Relaxed structures from a DFT study of an adatom of Ag on free-standing monolayer 2H-WSe2

They can include metastable forms and reference structures, such as a clean host or a free molecule. Learned potentials proposed many of the starting structures, and made any amorphous part.

A slab (AgSe72W36, net moment 1 μB), relaxed in r2SCAN+rVV10:
109
Lattice="19.7951 0 0 -9.8975 17.143 0 0 0 19" pbc="T T F"
Se 4.949 4.762 6.75
Se 8.248 4.761 6.749
Se 6.598 7.619 6.748
Se 9.898 7.619 6.749
Se 8.248 10.476 6.75
Se -0.003 1.903 6.764
Se 3.3 1.904 6.752
Se 6.599 1.903 6.751
Se 9.897 1.903 6.751
Se 13.196 1.905 6.753
Se 16.499 1.903 6.764
Se -1.65 4.755 6.763
Se 1.65 4.763 6.752
Se 11.547 4.762 6.75
Se 14.846 4.763 6.753
Se -3.298 7.616 6.757
Se -0.001 7.616 6.756
Se 3.298 7.62 6.751
Se 13.198 7.62 6.751
Se -4.948 10.476 6.753
Se -1.649 10.475 6.755
Se 1.649 10.476 6.753
Se 4.947 10.476 6.75
Se 11.549 10.476 6.75
Se -6.6 13.336 6.756
Se -3.3 13.334 6.754
Se 0.001 13.334 6.755
Se 3.302 13.336 6.756
Se 6.598 13.332 6.752
Se 9.898 13.332 6.752
Se -8.253 16.194 6.762
Se -4.952 16.191 6.756
Se -1.649 16.19 6.753
Se 1.653 16.191 6.756
Se 4.954 16.194 6.762
Se 8.248 16.194 6.763
W -0.002 0.001 8.434
W 3.298 0.003 8.422
W 6.599 0 8.418
W 9.898 0 8.418
W 13.199 0.003 8.423
W 16.498 0.001 8.434
W -1.649 2.854 8.435
W 1.657 2.861 8.414
W 4.951 2.857 8.416
W 8.248 2.857 8.415
W 11.545 2.857 8.416
W 14.84 2.861 8.415
W 0.002 5.711 8.423
W 3.301 5.716 8.416
W 6.599 5.715 8.414
W 9.897 5.715 8.414
W 13.195 5.716 8.416
W 16.494 5.711 8.423
W -4.949 8.571 8.418
W -1.65 8.571 8.421
W 1.65 8.571 8.418
W 4.949 8.571 8.415
W 8.248 8.57 8.413
W 11.547 8.571 8.415
W -6.599 11.428 8.418
W -3.299 11.429 8.419
W 0 11.429 8.419
W 3.3 11.428 8.418
W 6.598 11.426 8.416
W 9.898 11.426 8.415
W -4.949 14.286 8.42
W -1.649 14.286 8.419
W 1.65 14.286 8.42
W 4.952 14.286 8.423
W 8.248 14.278 8.414
W 11.544 14.285 8.422
Se 0.004 1.906 10.1
Se 3.304 1.909 10.085
Se 6.6 1.906 10.082
Se 9.896 1.906 10.082
Se 13.192 1.909 10.085
Se 16.493 1.906 10.1
Se -1.649 4.766 10.095
Se 1.656 4.764 10.085
Se 4.951 4.763 10.08
Se 8.248 4.763 10.079
Se 11.545 4.763 10.08
Se 14.84 4.764 10.085
Se -3.301 7.619 10.085
Se 0.002 7.619 10.085
Se 3.301 7.62 10.082
Se 6.599 7.618 10.079
Se 9.897 7.618 10.079
Se 13.195 7.62 10.082
Se -4.949 10.476 10.083
Se -1.65 10.476 10.085
Se 1.65 10.476 10.083
Se 4.949 10.474 10.082
Se 8.248 10.473 10.079
Se 11.547 10.474 10.082
Se -6.599 13.332 10.084
Se -3.299 13.333 10.085
Se 0 13.333 10.085
Se 3.3 13.332 10.084
Se 6.6 13.327 10.084
Se 9.896 13.327 10.084
Se -8.244 16.188 10.094
Se -4.948 16.192 10.084
Se -1.65 16.191 10.083
Se 1.649 16.192 10.085
Se 4.946 16.188 10.094
Se 8.248 16.186 10.1
Ag 18.149 0.946 12.252

A slab (AgSe72W36, net moment 1 μB), relaxed in rev-vdW-DF2:
109
Lattice="19.8263 0 0 -9.9132 17.1701 0 0 0 19" pbc="T T F"
Se -0.003 1.906 6.72
Se 3.306 1.908 6.709
Se 6.609 1.907 6.708
Se 9.913 1.907 6.708
Se 13.217 1.907 6.709
Se 16.526 1.906 6.72
Se -1.652 4.763 6.719
Se 1.653 4.771 6.71
Se 4.957 4.769 6.708
Se 8.261 4.769 6.706
Se 11.566 4.769 6.708
Se 14.87 4.77 6.71
Se -3.303 7.628 6.714
Se -0.001 7.628 6.714
Se 3.304 7.632 6.708
Se 6.609 7.631 6.706
Se 9.914 7.631 6.706
Se 13.218 7.632 6.708
Se -4.956 10.493 6.711
Se -1.652 10.492 6.712
Se 1.652 10.493 6.711
Se 4.956 10.493 6.708
Se 8.261 10.493 6.708
Se 11.567 10.493 6.708
Se -6.611 13.357 6.714
Se -3.305 13.355 6.712
Se 0.001 13.355 6.712
Se 3.307 13.357 6.714
Se 6.608 13.354 6.709
Se 9.914 13.354 6.709
Se -8.267 16.219 6.719
Se -4.96 16.217 6.714
Se -1.652 16.216 6.711
Se 1.656 16.217 6.714
Se 4.962 16.219 6.719
Se 8.261 16.22 6.72
W -0.002 0.001 8.408
W 3.303 0.003 8.396
W 6.609 0.001 8.392
W 9.913 0.001 8.392
W 13.22 0.003 8.396
W 16.525 0.001 8.408
W -1.652 2.859 8.408
W 1.659 2.865 8.387
W 4.959 2.862 8.39
W 8.261 2.862 8.389
W 11.563 2.862 8.39
W 14.863 2.865 8.388
W 0.002 5.72 8.397
W 3.306 5.725 8.39
W 6.61 5.724 8.388
W 9.913 5.724 8.388
W 13.216 5.725 8.39
W 16.52 5.72 8.397
W -4.957 8.585 8.392
W -1.652 8.585 8.394
W 1.653 8.585 8.392
W 4.957 8.585 8.389
W 8.261 8.584 8.388
W 11.565 8.585 8.389
W -6.609 11.446 8.392
W -3.304 11.447 8.393
W 0 11.447 8.393
W 3.305 11.446 8.392
W 6.608 11.444 8.39
W 9.914 11.444 8.39
W -4.957 14.309 8.394
W -1.652 14.308 8.393
W 1.653 14.309 8.394
W 4.96 14.308 8.396
W 8.261 14.301 8.387
W 11.562 14.308 8.396
Se 0.002 1.908 10.089
Se 3.309 1.912 10.075
Se 6.61 1.909 10.072
Se 9.912 1.909 10.072
Se 13.213 1.912 10.075
Se 16.521 1.908 10.088
Se -1.652 4.773 10.084
Se 1.658 4.771 10.075
Se 4.959 4.771 10.07
Se 8.261 4.771 10.07
Se 11.563 4.771 10.07
Se 14.864 4.771 10.075
Se -3.306 7.631 10.075
Se 0.001 7.631 10.074
Se 3.306 7.632 10.072
Se 6.61 7.63 10.07
Se 9.912 7.63 10.07
Se 13.216 7.632 10.072
Se -4.957 10.492 10.073
Se -1.652 10.493 10.075
Se 1.653 10.493 10.073
Se 4.957 10.491 10.072
Se 8.261 10.49 10.07
Se 11.565 10.491 10.072
Se 6.61 13.349 10.075
Se 9.912 13.349 10.075
Se -6.609 13.353 10.074
Se -3.304 13.354 10.075
Se 0 13.354 10.075
Se 3.305 13.353 10.074
Se -8.257 16.214 10.084
Se -4.956 16.217 10.074
Se -1.652 16.217 10.073
Se 1.652 16.217 10.074
Se 4.953 16.214 10.084
Se 8.261 16.214 10.088
Ag 18.176 0.949 12.294

A slab (AgSe72W36, charge -1), relaxed in rev-vdW-DF2:
109
Lattice="19.8263 0 0 -9.9132 17.1701 0 0 0 19" pbc="T T F"
Se -0.001 1.903 6.664
Se 3.303 1.907 6.661
Se 6.609 1.907 6.657
Se 9.914 1.907 6.661
Se 13.219 1.903 6.664
Se 16.522 1.887 6.686
Se -1.656 4.761 6.671
Se 1.649 4.771 6.661
Se 4.956 4.77 6.657
Se 8.262 4.77 6.657
Se 11.568 4.771 6.661
Se 14.873 4.761 6.671
Se -3.304 7.63 6.668
Se -0.001 7.632 6.667
Se 3.302 7.633 6.661
Se 6.609 7.632 6.661
Se 9.916 7.633 6.661
Se 13.219 7.632 6.667
Se -4.957 10.493 6.668
Se -1.651 10.493 6.668
Se 1.658 10.5 6.671
Se 4.96 10.496 6.664
Se 8.258 10.496 6.664
Se 11.56 10.5 6.671
Se -6.618 13.356 6.671
Se -3.304 13.353 6.667
Se 0.009 13.356 6.671
Se 3.322 13.365 6.686
Se 6.609 13.375 6.676
Se 9.896 13.365 6.686
Se -8.265 16.217 6.664
Se -4.957 16.213 6.661
Se -1.652 16.213 6.661
Se 1.657 16.217 6.664
Se 4.974 16.206 6.676
Se 8.243 16.206 6.676
W 3.307 0 8.341
W 6.609 0 8.341
W 9.91 0 8.341
W 1.653 2.864 8.341
W 4.958 2.862 8.338
W 8.26 2.862 8.338
W 11.564 2.864 8.341
W -0.001 5.722 8.346
W 3.305 5.723 8.341
W 6.609 5.722 8.338
W 9.913 5.723 8.341
W 13.218 5.722 8.346
W -4.956 8.585 8.349
W -1.653 8.585 8.349
W 1.653 8.586 8.346
W 4.955 8.583 8.341
W 8.263 8.583 8.341
W 11.565 8.586 8.346
W -3.304 11.446 8.349
W 6.609 11.455 8.336
W -4.958 14.308 8.346
W -1.651 14.308 8.346
W 3.312 17.166 8.336
W 9.906 17.166 8.336
W -1.647 2.853 8.354
W 14.865 2.853 8.354
W -3.304 5.723 8.351
W -6.609 11.447 8.351
W 0 11.447 8.351
W 3.314 11.446 8.354
W 9.903 11.446 8.354
W -8.266 14.317 8.354
W 1.657 14.317 8.354
W 4.973 14.318 8.385
W 8.244 14.318 8.385
W 6.609 17.151 8.385
Se 0.008 1.901 10.029
Se 3.306 1.909 10.019
Se 6.609 1.91 10.021
Se 9.911 1.909 10.019
Se 13.21 1.901 10.029
Se 16.522 1.911 10.048
Se -1.651 4.766 10.029
Se 1.654 4.768 10.025
Se 4.959 4.768 10.021
Se 8.259 4.768 10.021
Se 11.564 4.768 10.025
Se 14.868 4.766 10.029
Se -3.304 7.632 10.032
Se 0.002 7.63 10.027
Se 3.306 7.63 10.025
Se 6.609 7.629 10.019
Se 9.912 7.63 10.025
Se 13.216 7.63 10.027
Se -4.956 10.492 10.032
Se -1.653 10.492 10.032
Se 1.656 10.493 10.029
Se 4.966 10.489 10.029
Se 8.251 10.489 10.029
Se 11.561 10.493 10.029
Se -6.611 13.358 10.029
Se -3.304 13.356 10.027
Se 0.003 13.358 10.029
Se 3.302 13.353 10.048
Se 9.916 13.353 10.048
Se -8.263 16.226 10.029
Se -4.957 16.218 10.025
Se -1.652 16.218 10.025
Se 1.654 16.226 10.029
Se 6.609 13.362 10.084
Se 4.963 16.212 10.084
Se 8.254 16.212 10.084
Ag 6.61 15.261 12.343
